Relaxed structures: P42/mnm IrO2(110) on Fm-3m ThGe(100)

2 cells of IrO2(110) on 2 of ThGe(100), with [1-10] along [001]; the film is strained by −3.9% and −3.9% in the plane and +1.7% along its normal. The learned potential PET-MAD placed the film on the substrate, for up to three pairs of terminations. DFT then relaxed up to 6 Å on each side of the interface, with the rest of the substrate held and the rest of the film rigid, and the same atoms of each slab alone.

The interface (8 Ge, 16 Ir, 32 O and 8 Th atoms), relaxed in r2SCAN+rVV10:
64
Lattice="4.2951 4.2951 0 -4.2951 4.2951 0 0 0 35.84" pbc="T T F"
Ge -4.288 4.295 6.603
Ge 0.007 4.295 6.603
Th -2.142 2.148 6.772
Th -2.142 6.444 6.772
Th 0.002 0.004 9.722
Ge -2.15 2.153 9.704
Ge 2.146 2.153 9.704
Th 0.002 4.299 9.722
Th -2.096 6.419 12.622
Th 2.053 6.416 12.64
Ge -0.017 0.094 12.907
Ge -0.022 4.194 13.013
Ge -0.009 2.026 14.685
Ge -0.052 5.991 14.829
Th 2.086 4.034 16.134
Th -2.172 4.05 16.13
O -0.03 8.339 17.205
O 2.125 6.183 17.258
O 1.903 3.817 18.444
Ir -0.031 4.032 18.369
O -1.965 4.247 18.445
Ir -2.18 6.18 18.357
O 0.252 2.167 18.484
O -0.316 5.898 18.477
Ir 3.249 5.163 18.668
Ir 0.983 7.197 18.664
O 2.109 6.176 19.919
O -0.036 8.322 19.922
O -0.041 4.028 20.64
O -2.187 6.176 20.645
O -0.284 1.639 21.9
Ir 1.034 2.954 21.888
O -2.432 3.785 21.904
O 2.35 4.272 21.905
Ir -1.115 5.103 21.888
Ir 2.106 6.176 21.903
O 0.202 6.42 21.904
Ir -0.04 8.325 21.903
O -0.043 4.027 23.165
O -2.19 6.174 23.165
O 2.112 6.183 23.873
O -0.035 8.331 23.873
O 1.86 3.781 25.039
O -0.288 5.929 25.039
Ir -0.034 4.036 25.143
Ir 3.176 5.1 25.133
Ir -2.182 6.184 25.143
Ir 1.028 7.248 25.133
O 0.203 2.126 25.234
O -1.944 4.273 25.234
O 2.007 6.08 26.366
O -0.14 8.227 26.366
O 0.116 4.189 27.1
O -2.032 6.337 27.1
O -0.224 1.701 28.053
O -2.372 3.848 28.053
Ir 2.163 6.237 28.289
Ir 0.015 8.384 28.289
Ir 1.088 3.013 28.399
Ir -1.06 5.161 28.399
O 2.428 4.354 28.755
O 0.281 6.501 28.755
O -0.168 3.905 29.573
O -2.316 6.052 29.573

The strained slab of P42/mnm IrO2(110) alone (16 Ir and 32 O atoms), relaxed in r2SCAN+rVV10:
48
Lattice="4.2951 4.2951 0 -4.2951 4.2951 0 0 0 25.6" pbc="T T F"
O 2.135 6.294 6.713
O -0.013 8.441 6.713
O 1.743 3.755 7.641
O -0.404 5.902 7.643
Ir 3.078 5.089 7.914
Ir 0.93 7.236 7.914
Ir -0.149 4.01 8.01
Ir -2.296 6.158 8.01
O 0.096 2.108 8.166
O -2.051 4.255 8.166
O 1.942 6.1 9.202
O -0.206 8.248 9.202
O 0.029 4.187 9.922
O -2.118 6.335 9.922
O -0.34 1.671 11.096
O -2.488 3.818 11.096
Ir 0.984 2.994 11.179
O 2.303 4.314 11.249
Ir -1.164 5.142 11.179
Ir 2.048 6.207 11.162
O 0.155 6.461 11.249
Ir -0.099 8.354 11.162
O -0.098 4.06 12.446
O -2.245 6.207 12.446
O 2.057 6.216 13.155
O -0.09 8.364 13.155
O 1.805 3.814 14.32
O -0.343 5.962 14.32
Ir -0.09 4.069 14.425
Ir 3.12 5.133 14.415
Ir -2.237 6.217 14.425
Ir 0.973 7.28 14.415
O 0.148 2.159 14.515
O -2 4.306 14.515
O 1.952 6.112 15.647
O -0.195 8.26 15.647
O 0.06 4.222 16.381
O -2.087 6.37 16.381
O -0.28 1.734 17.334
O -2.427 3.881 17.334
Ir 2.107 6.27 17.57
Ir -0.04 8.417 17.57
Ir 1.032 3.046 17.68
Ir -1.115 5.194 17.68
O 2.373 4.386 18.037
O 0.226 6.534 18.037
O -0.223 3.938 18.855
O -2.371 6.085 18.855
